Relaxed point defects in CuIn2Mg4AgAlLiS10 (C2)

Each is one defect in a periodic cell, named by the atoms that it adds and removes. Nearby atoms may have rearranged, and its site needn't be the most stable one. Unless it was free, the lattice is the bulk crystal's, which may come from another functional.

Cu in place of one S atom (Ag4Al4Cu5In8Li4Mg16S39, charge -3), relaxed in r2SCAN:
80
Lattice="11.2283 0 0.009 5.6037 0 11.4188 -2.8123 -13.7793 5.7049" pbc="T T T"
S 9.734 -1.31 1.263
S 4.151 -1.269 1.664
In 2.971 -5.382 2.379
In 8.451 -5.585 2.906
Mg 5.638 -2.75 2.896
Mg 11.054 -2.639 2.859
S 1.434 -6.826 3.946
S -1.115 -9.583 4.14
S 4.403 -9.68 4.225
S 4.222 -4.193 4.234
S 6.979 -7.046 4.274
S 6.966 -1.258 4.309
S 9.807 -4.124 4.379
S 12.483 -1.321 4.4
Ag 2.781 -8.206 5.571
Li 11.295 -5.65 5.615
Mg 2.913 -2.679 5.636
Mg 5.708 -11.082 5.72
Mg 0.056 -11.021 5.733
Li 5.605 -5.594 5.685
Mg 8.308 -2.721 5.718
Ag 8.543 -8.399 5.774
S 4.074 -12.455 6.974
S 12.69 -4.157 6.958
S 4.329 -1.301 7.025
S 9.84 -1.269 6.965
S -1.478 -12.401 7.077
S 6.941 -4.151 7.069
S 1.331 -9.566 7.236
S 4.32 -6.974 7.25
S 9.997 -6.958 7.224
S 6.874 -9.59 7.298
Mg 11.086 -2.884 8.26
In 5.598 -13.704 8.512
Mg 2.833 -10.988 8.528
Al 11.234 -8.237 8.548
In 2.788 -5.511 8.538
Mg 5.607 -2.729 8.518
Mg 8.451 -10.942 8.556
Al 5.647 -8.203 8.618
In 8.923 -4.97 8.621
In 8.456 -0.009 8.594
In -0.094 -13.66 8.731
In 13.915 -0.313 8.941
S 4.356 -9.602 9.875
S 10.01 -9.618 9.88
S 12.434 -6.855 9.909
S 6.88 -6.794 9.869
S 7.102 -12.375 10.011
S 4.037 -3.992 9.996
S 1.508 -12.323 10.101
S 7.086 -1.432 10.072
S 11.235 -2.324 10.531
Cu 8.349 -5.446 11.14
Mg 13.627 -2.543 11.216
Cu 2.817 -13.73 11.422
Mg 5.654 -10.999 11.417
Ag 2.766 -8.23 11.357
Ag 8.464 -8.146 11.366
Li 5.472 -5.418 11.38
Mg 8.75 -2.825 11.429
Cu 5.668 -0.076 11.4
Cu 8.442 -13.642 11.451
Mg 11.241 -11.003 11.525
Li 11.078 -5.393 11.509
Cu 11.079 -0.155 11.485
S 6.761 -3.862 12.718
S 4.211 -12.419 12.77
S 9.806 -12.424 12.829
S 6.973 -9.611 12.919
S 4.358 -6.962 12.922
S 12.677 -4.154 12.91
S 12.67 -9.69 13.002
S 10.211 -7.194 12.963
Al 5.728 -8.23 14.215
Mg 2.937 -11.041 14.324
Mg 8.483 -11.031 14.262
Al 11.386 -8.427 14.359
S 7.133 -12.437 15.789
S 12.868 -12.36 15.832

Cu in place of one S atom (Ag4Al4Cu5In8Li4Mg16S39, charge +2, atomic moments summing to 0.6 μB), relaxed in r2SCAN:
80
Lattice="11.2283 0 0.009 5.6037 0 11.4188 -2.8123 -13.7793 5.7049" pbc="T T T"
S 4.353 -1.357 1.334
S 9.94 -1.316 1.402
In 8.451 -5.542 2.821
Mg 5.657 -2.862 2.782
In 2.788 -5.599 2.867
Mg 11.28 -2.767 2.886
In 3.583 -0.631 3.648
S -1.359 -9.646 4.116
S 6.818 -6.881 4.149
S 4.294 -9.611 4.151
S 1.215 -7.012 4.207
S 4.167 -4.156 4.298
S 9.838 -4.157 4.308
S 6.988 -1.407 4.295
S 12.492 -1.349 4.432
Mg 0.443 -10.63 5.334
Cu 8.083 -10.35 5.351
Cu 5.572 -0.129 5.613
Mg 5.415 -11.062 5.719
Ag 2.732 -8.399 5.733
Ag 8.434 -7.821 5.719
Li 5.587 -5.5 5.708
Li 11.242 -5.525 5.705
Mg 8.463 -2.73 5.723
Mg 2.737 -2.782 5.761
Cu 11.231 -0.04 5.824
S 4.1 -12.462 7.118
S 6.872 -9.626 7.146
S 7.032 -4.145 7.097
S 4.28 -1.365 7.094
S 4.291 -6.944 7.164
S 12.599 -4.172 7.173
S 9.907 -1.373 7.153
S 1.228 -9.657 7.328
S 10.022 -6.886 7.284
Al 5.596 -8.172 8.481
In 5.628 -13.772 8.589
Mg 2.859 -10.97 8.579
Al 11.225 -8.244 8.605
In 2.793 -5.563 8.605
In 8.437 -5.487 8.602
Mg 5.634 -2.785 8.566
In 8.441 -0.011 8.592
In 14.04 -0.02 8.557
Mg 11.238 -2.774 8.651
Mg 7.953 -10.556 9.071
S 4.481 -9.62 9.8
S 9.968 -9.629 9.874
S 6.933 -7.013 9.855
S 12.523 -7.011 9.952
S 4.249 -4.172 10.025
S 9.818 -4.137 10.105
S 6.956 -1.349 10.075
S 12.615 -1.323 10.087
S 7.079 -12.466 10.163
S 1.625 -12.198 10.208
Cu 16.496 -0.294 11.083
Ag 2.855 -8.452 11.348
Li 5.642 -5.598 11.392
Li 11.211 -5.61 11.428
Mg 14.091 -2.734 11.429
Cu 11.272 -0.045 11.434
Mg 5.531 -11.089 11.468
Mg 11.217 -10.985 11.462
Ag 8.368 -8.434 11.46
Mg 8.407 -2.725 11.507
S 12.661 -4.193 12.74
S 4.117 -12.566 12.756
S 9.781 -12.43 12.776
S 6.986 -4.188 12.822
S 4.306 -6.985 12.87
S 9.9 -7.005 12.92
S 6.804 -9.677 13.008
S 12.486 -9.579 12.983
Mg 2.799 -11.069 14.069
Mg 8.447 -11.038 14.22
Al 5.564 -8.22 14.216
Al 11.19 -8.265 14.273
S 7.165 -12.458 15.762
S 12.749 -12.271 15.839

Cu in place of one S atom (Ag4Al4Cu5In8Li4Mg16S39, charge -2, atomic moments summing to 0.4 μB), loosely relaxed in r2SCAN:
80
Lattice="11.2283 0 0.009 5.6037 0 11.4188 -2.8123 -13.7793 5.7049" pbc="T T T"
S 9.84 -1.391 1.242
S 4.158 -1.283 1.665
Mg 11.228 -2.758 2.738
In 2.88 -5.556 2.915
In 8.437 -5.571 2.913
Mg 5.662 -2.733 2.906
S 4.356 -9.619 4.148
S -1.213 -9.612 4.155
S 1.301 -6.966 4.174
S 6.906 -6.997 4.24
S 9.883 -4.115 4.298
S 12.503 -1.377 4.348
S 7.012 -1.258 4.301
S 4.295 -4.163 4.359
Mg 0.019 -11.037 5.716
Mg 5.672 -11.049 5.665
Ag 2.805 -8.352 5.714
Li 11.221 -5.598 5.719
Mg 8.4 -2.708 5.687
Mg 2.94 -2.62 5.683
Ag 8.465 -8.349 5.767
Li 5.694 -5.578 5.808
S 12.743 -4.147 6.948
S 4.122 -12.504 6.95
S 4.403 -1.305 7.049
S 9.855 -1.207 6.953
S -1.502 -12.396 7.079
S 7.095 -4.143 7.105
S 4.311 -6.975 7.244
S 1.272 -9.633 7.285
S 6.831 -9.598 7.276
S 9.958 -6.961 7.251
Mg 11.175 -2.793 8.202
In 5.681 -13.75 8.484
Mg 2.823 -11.076 8.511
Mg 8.437 -10.908 8.547
In 2.813 -5.505 8.546
Mg 5.674 -2.762 8.516
Al 5.582 -8.257 8.619
Al 11.211 -8.241 8.567
In 9.085 -4.908 8.63
In -0.104 -13.65 8.712
In 13.95 -0.334 8.926
S 4.297 -9.661 9.861
S 9.961 -9.574 9.92
S 6.731 -6.883 9.921
S 12.436 -6.845 9.9
S 7.123 -12.374 9.996
S 4.089 -4.006 10.012
S 1.487 -12.353 10.114
S 7.091 -1.404 10.07
S 11.265 -2.35 10.519
Cu 8.095 -5.319 10.928
Mg 13.675 -2.545 11.204
Ag 2.789 -8.226 11.337
Mg 8.848 -2.695 11.286
Cu 2.851 -13.736 11.404
Cu 8.484 -13.649 11.396
Mg 5.653 -10.999 11.399
Ag 8.397 -8.072 11.367
Li 5.415 -5.523 11.385
Li 11.152 -5.282 11.366
Cu 5.658 -0.046 11.38
Mg 11.207 -11.004 11.502
Cu 11.092 -0.17 11.484
S 7.172 -4.165 12.71
S 9.823 -12.456 12.824
S 4.175 -12.371 12.766
S 6.956 -9.607 12.939
S 10.027 -6.914 12.943
S 12.683 -4.135 12.901
S 12.542 -9.564 12.96
S 4.342 -6.98 12.964
Mg 8.469 -11.065 14.239
Al 5.661 -8.298 14.248
In 5.622 -13.74 14.269
Mg 2.82 -10.987 14.269
Al 11.259 -8.281 14.286
S 7.131 -12.447 15.796
S 12.832 -12.356 15.804

Cu in place of one S atom (Ag4Al4Cu5In8Li4Mg16S39, charge -4, atomic moments summing to 0.5 μB), relaxed in r2SCAN:
80
Lattice="11.2283 0 0.009 5.6037 0 11.4188 -2.8123 -13.7793 5.7049" pbc="T T T"
S 9.709 -1.293 1.27
S 4.16 -1.286 1.651
In 3.001 -5.378 2.257
Mg 11.055 -2.652 2.83
In 8.432 -5.594 2.916
Mg 5.63 -2.774 2.908
S 1.426 -6.808 3.943
S 4.414 -9.687 4.23
S -1.126 -9.578 4.167
S 4.236 -4.211 4.243
S 6.976 -7.064 4.287
S 6.978 -1.289 4.324
S 9.802 -4.124 4.364
S 12.489 -1.34 4.391
Ag 2.774 -8.19 5.548
Li 11.29 -5.649 5.635
Mg 2.957 -2.688 5.622
Mg 5.701 -11.078 5.74
Mg 0.058 -11.015 5.739
Li 5.613 -5.583 5.716
Ag 8.552 -8.367 5.822
Mg 8.334 -2.745 5.766
S 12.734 -4.155 6.927
S 9.861 -1.215 6.935
S 4.064 -12.455 6.981
S 4.342 -1.305 7.038
S -1.473 -12.399 7.083
S 6.961 -4.159 7.125
S 1.328 -9.558 7.236
S 6.863 -9.591 7.314
S 4.316 -6.998 7.255
S 9.988 -6.925 7.274
Mg 11.115 -2.862 8.204
In 5.586 -13.702 8.531
Mg 2.798 -11.01 8.525
In 2.794 -5.511 8.516
Mg 5.621 -2.731 8.543
Mg 8.46 -10.928 8.558
Al 11.23 -8.227 8.553
In -0.096 -13.687 8.717
Al 5.617 -8.227 8.654
In 9.058 -4.792 8.661
In 13.916 -0.302 8.933
S 4.313 -9.65 9.872
S 10.019 -9.617 9.884
S 12.453 -6.856 9.905
S 7.102 -12.356 10.005
S 6.762 -6.863 9.962
S 4.013 -3.985 9.988
S 1.495 -12.351 10.1
S 7.092 -1.383 10.06
S 11.254 -2.288 10.5
Cu 8.259 -5.401 11.057
Mg 13.615 -2.556 11.233
Cu 2.828 -13.754 11.415
Cu 8.466 -13.617 11.417
Mg 5.649 -10.989 11.421
Ag 2.767 -8.24 11.362
Ag 8.447 -8.119 11.368
Li 5.413 -5.419 11.387
Mg 8.726 -2.822 11.401
Cu 5.659 -0.066 11.41
Mg 11.255 -10.992 11.525
Li 11.048 -5.47 11.525
Cu 11.089 -0.151 11.475
S 6.672 -3.774 12.588
S 4.214 -12.421 12.765
S 9.808 -12.405 12.819
S 6.954 -9.617 12.942
S 10.282 -7.306 12.925
S 4.336 -6.974 12.943
S 12.656 -4.176 12.9
S 12.727 -9.746 13.011
Al 5.726 -8.221 14.242
In 5.663 -13.778 14.283
Mg 8.488 -11.017 14.263
Al 11.43 -8.473 14.35
Mg 2.966 -11.071 14.354
S 7.138 -12.422 15.791
S 12.861 -12.353 15.854

Cu in place of one Mg atom (Ag4Al4Cu5In8Li4Mg15S40, charge -1), relaxed in r2SCAN:
80
Lattice="11.2283 0 0.009 5.6037 0 11.4188 -2.8123 -13.7793 5.7049" pbc="T T T"
S 4.257 -1.306 1.393
S 9.893 -1.325 1.38
In 2.808 -5.559 2.854
In 8.414 -5.558 2.858
Mg 5.612 -2.724 2.855
Mg 11.226 -2.742 2.86
S -1.288 -9.606 4.153
S 4.362 -9.629 4.18
S 1.267 -6.966 4.189
S 6.882 -6.974 4.189
S 4.214 -4.13 4.317
S 9.817 -4.132 4.323
S 6.965 -1.308 4.321
S 12.56 -1.327 4.342
Cu 2.795 -13.77 5.718
Cu -2.783 -13.747 5.733
Mg -0.067 -11.024 5.743
Ag 2.811 -8.321 5.718
Li 5.614 -5.564 5.711
Li 11.23 -5.551 5.715
Mg 2.809 -2.691 5.704
Mg 8.411 -2.691 5.71
Mg 5.671 -10.994 5.761
Ag 8.38 -8.344 5.76
S 4.137 -12.411 7.056
S 9.66 -12.356 7.112
S 7.016 -4.131 7.104
S 12.646 -4.137 7.108
S 4.276 -1.317 7.093
S 9.887 -1.325 7.096
S 1.261 -9.625 7.247
S 4.368 -6.981 7.234
S 9.963 -6.955 7.223
S 6.948 -9.678 7.333
In -0.07 -13.674 8.538
In 5.669 -13.677 8.587
Mg 2.8 -11.005 8.56
Cu 8.41 -11.028 8.574
Al 5.657 -8.326 8.555
Al 11.174 -8.327 8.575
In 2.8 -5.599 8.562
In 8.415 -5.576 8.566
Mg 5.603 -2.756 8.568
Mg 11.226 -2.758 8.566
S 9.881 -9.676 9.8
S 4.34 -9.626 9.871
S 6.871 -6.959 9.911
S 12.465 -6.986 9.898
S 7.17 -12.359 10.024
S 4.182 -4.137 10.024
S 9.81 -4.131 10.032
S 6.939 -1.319 10.038
S 12.551 -1.316 10.04
S 1.467 -12.411 10.066
Cu 2.802 -13.773 11.407
Cu 8.384 -13.759 11.402
Mg 5.663 -11.027 11.379
Mg 11.159 -10.994 11.369
Ag 8.451 -8.351 11.379
Ag 2.794 -8.324 11.408
Li 5.6 -5.552 11.412
Li 11.215 -5.566 11.417
Mg 8.413 -2.687 11.422
Mg 14.019 -2.69 11.428
S 4.136 -12.402 12.748
S 9.715 -12.411 12.775
S 7.011 -4.132 12.807
S 12.614 -4.131 12.812
S 4.334 -6.961 12.933
S 9.947 -6.97 12.942
S 6.886 -9.611 12.969
S 12.467 -9.631 12.95
Mg 2.796 -10.994 14.249
In 5.602 -13.727 14.271
In 11.217 -13.713 14.276
Mg 8.408 -10.995 14.293
Al 5.601 -8.286 14.269
Al 11.216 -8.292 14.273
S 7.066 -12.4 15.795
S 12.719 -12.411 15.775

Cu in place of one Al atom (Ag4Al3Cu5In8Li4Mg16S40, charge -2), relaxed in r2SCAN:
80
Lattice="11.2283 0 0.009 5.6037 0 11.4188 -2.8123 -13.7793 5.7049" pbc="T T T"
Cu 5.621 0 0.005
S 4.276 -1.312 1.386
S 9.897 -1.345 1.382
In 8.451 -5.616 2.779
In 2.769 -5.619 2.93
Mg 5.609 -2.754 2.857
Mg 11.225 -2.807 2.859
S -1.299 -9.678 4.175
S 4.343 -9.62 4.167
S 6.875 -6.956 4.189
S 1.245 -6.927 4.216
S 4.229 -4.107 4.328
S 9.779 -4.122 4.317
S 6.945 -1.313 4.325
S 12.551 -1.344 4.336
Mg -0.041 -10.982 5.67
Mg 5.618 -10.994 5.705
Ag 8.418 -8.415 5.667
Ag 2.796 -8.201 5.664
Li 5.615 -5.556 5.698
Li 11.236 -5.556 5.669
Mg 2.805 -2.717 5.702
Mg 8.408 -2.702 5.706
Cu 5.599 0 5.706
Cu 11.22 -0.003 5.711
S -1.497 -12.422 7.063
S 4.131 -12.413 7.057
S 7.018 -4.131 7.113
S 12.622 -4.116 7.118
S 4.269 -1.331 7.085
S 9.868 -1.314 7.097
S 1.293 -9.619 7.227
S 9.937 -6.969 7.201
S 6.853 -9.613 7.293
S 4.366 -6.953 7.26
Al 11.231 -8.279 8.515
In -0.024 -13.74 8.565
In 5.62 -13.741 8.555
Mg 2.8 -10.989 8.559
Mg 8.412 -10.987 8.564
Al 5.598 -8.278 8.618
In 2.797 -5.559 8.562
In 8.412 -5.593 8.567
Mg 5.617 -2.744 8.562
Mg 11.207 -2.747 8.566
S 9.973 -9.614 9.837
S 4.306 -9.619 9.893
S 6.895 -6.974 9.936
S 12.467 -6.96 9.876
S 4.2 -4.112 10.011
S 9.806 -4.131 10.02
S 6.957 -1.313 10.032
S 12.554 -1.33 10.042
S 1.468 -12.413 10.062
S 7.093 -12.422 10.055
Mg 11.208 -10.996 11.424
Li 11.212 -5.557 11.428
Mg 8.415 -2.701 11.425
Mg 14.014 -2.716 11.427
Cu 5.602 -0.003 11.419
Mg 5.636 -10.986 11.45
Ag 8.415 -8.428 11.472
Ag 2.808 -8.217 11.471
Li 5.586 -5.548 11.452
S 4.094 -12.417 12.75
S 9.739 -12.428 12.765
S 7.045 -4.123 12.813
S 12.591 -4.107 12.804
S 6.891 -9.681 12.948
S 9.954 -6.954 12.939
S 4.355 -6.917 12.901
S 12.478 -9.622 12.965
Mg 8.382 -10.961 14.239
In 5.602 -13.677 14.27
In 11.214 -13.735 14.273
Mg 2.819 -10.962 14.299
Cu 5.598 -8.293 14.267
Al 11.213 -8.271 14.275
S 7.106 -12.414 15.79
S 12.69 -12.428 15.781

Cu in place of one Al atom (Ag4Al3Cu5In8Li4Mg16S40, charge -1, atomic moments summing to 0.8 μB), relaxed in r2SCAN:
80
Lattice="11.2283 0 0.009 5.6037 0 11.4188 -2.8123 -13.7793 5.7049" pbc="T T T"
S 4.287 -1.323 1.387
S 9.893 -1.338 1.379
In 8.477 -5.597 2.808
In 2.755 -5.589 2.902
Mg 5.615 -2.776 2.855
Mg 11.226 -2.777 2.861
S -1.239 -9.678 4.193
S 4.325 -9.608 4.156
S 6.902 -6.966 4.177
S 1.212 -6.906 4.24
S 4.213 -4.133 4.325
S 9.801 -4.119 4.324
S 6.941 -1.323 4.322
S 12.556 -1.335 4.343
Mg -0.018 -11.023 5.717
Mg 5.6 -11.001 5.697
Ag 8.434 -8.397 5.671
Ag 2.777 -8.236 5.675
Li 5.628 -5.559 5.692
Li 11.219 -5.527 5.721
Mg 2.807 -2.712 5.705
Mg 8.409 -2.699 5.708
Cu 5.598 -0.007 5.702
Cu 11.225 -0.001 5.714
S -1.501 -12.434 7.072
S 4.124 -12.415 7.056
S 7.017 -4.132 7.107
S 12.628 -4.111 7.123
S 4.261 -1.32 7.088
S 9.876 -1.318 7.094
S 4.351 -6.952 7.233
S 9.945 -6.973 7.22
S 1.282 -9.616 7.25
S 6.866 -9.62 7.265
In -0.014 -13.751 8.566
In 5.611 -13.747 8.552
Mg 2.797 -11 8.559
Mg 8.41 -10.995 8.566
Al 5.601 -8.278 8.58
Al 11.226 -8.279 8.55
In 2.8 -5.553 8.563
In 8.414 -5.579 8.565
Mg 5.613 -2.741 8.557
Mg 11.21 -2.744 8.572
S 4.308 -9.612 9.868
S 9.957 -9.617 9.864
S 6.889 -6.978 9.91
S 12.482 -6.96 9.9
S 4.202 -4.111 10.011
S 9.81 -4.134 10.025
S 6.948 -1.316 10.037
S 12.555 -1.322 10.044
S 1.469 -12.417 10.062
S 7.091 -12.43 10.053
Mg 5.595 -11.026 11.403
Mg 11.217 -11.005 11.429
Li 11.206 -5.559 11.435
Li 5.624 -5.522 11.407
Mg 8.419 -2.696 11.42
Mg 14.016 -2.711 11.424
Cu 11.22 0 11.422
Cu 16.823 -0.001 11.423
Ag 8.397 -8.407 11.473
Ag 2.82 -8.234 11.464
S 4.094 -12.427 12.755
S 9.722 -12.407 12.771
S 7.031 -4.111 12.809
S 12.622 -4.137 12.808
S 6.822 -9.676 12.922
S 9.934 -6.959 12.949
S 4.403 -6.904 12.874
S 12.496 -9.618 12.971
Mg 8.354 -10.958 14.246
In 5.599 -13.707 14.269
In 11.207 -13.724 14.275
Mg 2.837 -10.969 14.297
Cu 5.601 -8.269 14.271
Al 11.216 -8.273 14.271
S 7.097 -12.42 15.784
S 12.695 -12.41 15.779

Cu in place of one In atom (Ag4Al4Cu5In7Li4Mg16S40, charge -2), relaxed in r2SCAN:
80
Lattice="11.2283 0 0.009 5.6037 0 11.4188 -2.8123 -13.7793 5.7049" pbc="T T T"
S 4.269 -1.336 1.375
S 9.879 -1.323 1.38
In 2.803 -5.566 2.835
In 8.424 -5.565 2.872
Mg 5.614 -2.768 2.853
Mg 11.228 -2.757 2.859
S -1.29 -9.603 4.156
S 4.336 -9.625 4.16
S 1.258 -6.96 4.19
S 6.893 -6.991 4.198
S 4.214 -4.153 4.312
S 9.826 -4.125 4.315
S 6.959 -1.336 4.332
S 12.577 -1.321 4.337
Mg -0.013 -10.992 5.702
Mg 5.609 -11.002 5.722
Ag 2.784 -8.324 5.724
Mg 2.826 -2.714 5.712
Cu 5.619 -0.014 5.713
Ag 8.51 -8.22 5.831
Li 11.161 -5.605 5.783
Li 5.684 -5.527 5.783
Mg 8.375 -2.779 5.778
S -1.499 -12.403 7.056
S 4.114 -12.415 7.058
S 7.074 -4.188 7.145
S 12.643 -4.127 7.095
S 4.299 -1.341 7.102
S 9.898 -1.327 7.077
S 6.874 -9.613 7.247
S 4.329 -6.973 7.217
S 1.24 -9.621 7.265
S 9.903 -6.85 7.349
In 0.001 -13.737 8.545
Al 11.157 -8.202 8.529
Mg 5.692 -2.854 8.532
In 5.604 -13.738 8.574
Mg 2.804 -10.965 8.56
Mg 8.417 -10.949 8.564
Al 5.676 -8.201 8.6
In 2.802 -5.565 8.559
Cu 8.418 -5.486 8.568
Mg 11.14 -2.854 8.595
In 8.416 -0.004 8.565
S 6.937 -6.855 9.783
S 4.365 -9.619 9.855
S 9.961 -9.614 9.883
S 12.507 -6.978 9.912
S 9.76 -4.187 9.985
S 4.187 -4.126 10.032
S 6.933 -1.325 10.05
S 12.533 -1.34 10.025
S 1.494 -12.414 10.06
S 7.104 -12.404 10.063
Ag 8.318 -8.237 11.304
Li 5.673 -5.598 11.333
Li 11.148 -5.532 11.34
Mg 8.455 -2.777 11.349
Cu 8.417 -13.774 11.422
Mg 5.614 -10.996 11.417
Mg 11.225 -11.003 11.407
Ag 2.824 -8.326 11.403
Mg 14.002 -2.715 11.415
Cu 11.213 -0.012 11.417
S 4.131 -12.413 12.767
S 9.748 -12.412 12.77
S 12.615 -4.156 12.813
S 7.005 -4.124 12.812
S 4.35 -6.957 12.929
S 9.94 -6.993 12.93
S 6.89 -9.61 12.967
S 12.496 -9.625 12.971
In 11.218 -13.776 14.274
Mg 2.801 -11.001 14.271
Mg 8.409 -11.003 14.269
Al 5.603 -8.278 14.269
Al 11.217 -8.275 14.274
S 7.076 -12.412 15.772
S 12.69 -12.412 15.777
Cu 14.018 -13.774 17.129

Cu in place of one In atom (Ag4Al4Cu5In7Li4Mg16S40, charge -1, atomic moments summing to 0.8 μB), relaxed in r2SCAN:
80
Lattice="11.2283 0 0.009 5.6037 0 11.4188 -2.8123 -13.7793 5.7049" pbc="T T T"
S 4.273 -1.351 1.358
S 9.884 -1.333 1.391
In 8.41 -5.56 2.848
In 2.817 -5.559 2.863
Mg 5.615 -2.761 2.856
Mg 11.228 -2.778 2.86
S -1.282 -9.588 4.164
S 4.337 -9.622 4.154
S 6.896 -6.98 4.198
S 1.249 -6.946 4.198
S 4.235 -4.147 4.334
S 9.803 -4.138 4.324
S 12.573 -1.333 4.328
S 6.958 -1.353 4.358
Cu 8.408 -13.771 5.726
Mg -0.006 -10.996 5.703
Mg 5.597 -11.025 5.709
Ag 2.776 -8.335 5.702
Mg 2.826 -2.709 5.707
Cu 5.623 -0.004 5.714
Ag 8.517 -8.219 5.811
Li 11.15 -5.596 5.8
Li 5.69 -5.537 5.803
Mg 8.39 -2.772 5.8
S -1.492 -12.405 7.054
S 4.119 -12.433 7.069
S 12.65 -4.136 7.088
S 4.29 -1.331 7.098
S 9.897 -1.308 7.073
S 6.881 -9.631 7.221
S 4.318 -6.979 7.201
S 7.069 -4.171 7.25
S 1.247 -9.62 7.271
S 9.902 -6.891 7.403
In -0.002 -13.753 8.535
Al 5.641 -8.254 8.542
In 5.606 -13.756 8.588
Mg 2.802 -10.989 8.56
Mg 8.417 -10.968 8.562
Al 11.19 -8.252 8.581
In 2.803 -5.569 8.558
Cu 8.414 -5.514 8.571
Mg 5.634 -2.788 8.581
Mg 11.201 -2.79 8.551
S 6.932 -6.895 9.723
S 4.358 -9.618 9.848
S 9.949 -9.628 9.904
S 12.516 -6.979 9.922
S 9.762 -4.166 9.885
S 4.181 -4.135 10.041
S 12.545 -1.329 10.031
S 1.488 -12.431 10.054
S 7.099 -12.406 10.064
S 6.938 -1.305 10.058
Ag 8.321 -8.213 11.322
Li 5.681 -5.594 11.323
Li 11.142 -5.536 11.321
Mg 8.444 -2.768 11.334
Cu 8.423 -13.773 11.406
Mg 5.611 -10.997 11.413
Mg 11.232 -11.023 11.417
Ag 2.827 -8.331 11.418
Mg 14.005 -2.709 11.423
Cu 11.211 -0.004 11.417
S 4.127 -12.4 12.77
S 9.739 -12.415 12.768
S 7.028 -4.138 12.804
S 12.596 -4.148 12.796
S 9.939 -6.975 12.931
S 4.354 -6.942 12.918
S 6.885 -9.585 12.951
S 12.494 -9.622 12.972
In 5.605 -13.758 14.269
In 11.218 -13.754 14.273
Mg 2.799 -10.99 14.278
Mg 8.408 -10.989 14.256
Al 5.602 -8.259 14.267
Al 11.218 -8.272 14.274
S 7.085 -12.401 15.768
S 12.697 -12.416 15.778

Mg in place of one S atom (Ag4Al4Cu4In8Li4Mg17S39, charge +2), relaxed in r2SCAN:
80
Lattice="11.2283 0 0.009 5.6037 0 11.4188 -2.8123 -13.7793 5.7049" pbc="T T T"
S 4.254 -1.313 1.335
S 9.829 -1.339 1.338
Mg 5.562 -2.768 2.805
Mg 11.198 -2.708 2.825
In 2.77 -5.52 2.883
In 8.44 -5.482 2.958
S -1.327 -9.558 4.13
S 1.199 -6.931 4.13
S 6.819 -6.927 4.148
S 4.253 -9.613 4.171
S 4.232 -4.157 4.31
S 9.799 -4.052 4.335
S 6.897 -1.346 4.271
S 12.558 -1.32 4.306
Mg -0.059 -10.963 5.681
Mg 5.591 -10.993 5.709
Ag 2.712 -8.253 5.692
Ag 8.444 -8.177 5.711
Li 11.147 -5.59 5.718
Mg 2.821 -2.694 5.65
Mg 8.321 -2.674 5.736
Cu 5.587 -0.009 5.674
Li 5.668 -5.525 5.806
S -1.521 -12.409 7.021
S 4.097 -12.418 7.01
S 12.617 -4.152 7.045
S 9.803 -1.232 7.027
S 4.253 -1.324 7.064
S 1.217 -9.579 7.245
S 6.896 -9.564 7.183
S 4.287 -6.947 7.198
S 7.111 -4.142 7.213
S 9.892 -6.871 7.31
Mg 11.419 -2.466 8.24
In 5.573 -13.726 8.539
Mg 2.763 -11.003 8.491
Mg 8.378 -10.974 8.519
Al 11.128 -8.27 8.526
Al 5.655 -8.215 8.502
In 2.817 -5.516 8.543
Mg 5.596 -2.771 8.518
In -0.027 -13.681 8.555
In 8.628 -5.284 8.92
S 4.401 -9.675 9.722
S 9.903 -9.6 9.865
S 6.825 -6.873 9.863
S 12.407 -6.902 9.939
S 1.472 -12.388 10.048
S 7.087 -12.418 10.02
S 4.164 -4.104 10.022
S 6.888 -1.275 9.968
S 12.506 -1.296 10.01
Mg 10.711 -5.372 11.035
Ag 2.991 -8.476 11.265
Ag 8.314 -8.258 11.314
Cu 8.425 -13.747 11.377
Mg 5.606 -11.018 11.366
Mg 11.187 -10.996 11.384
Li 5.548 -5.565 11.377
Mg 13.958 -2.7 11.377
Mg 8.178 -2.494 11.538
Li 12.533 -6.917 12.418
S 4.061 -12.368 12.705
S 12.477 -4.264 12.657
S 9.723 -12.394 12.755
S 6.977 -4.147 12.778
S 6.833 -9.578 12.913
S 12.452 -9.499 12.912
S 4.211 -6.927 12.899
S 9.929 -6.946 12.882
In 5.548 -13.639 14.242
Mg 8.351 -10.984 14.222
Mg 2.77 -10.943 14.225
Al 5.545 -8.265 14.215
In 11.238 -13.697 14.252
Al 11.13 -8.318 14.334
S 7.042 -12.367 15.757
S 12.691 -12.363 15.75
Cu 13.97 -13.762 17.113
Cu 8.356 -13.732 17.081
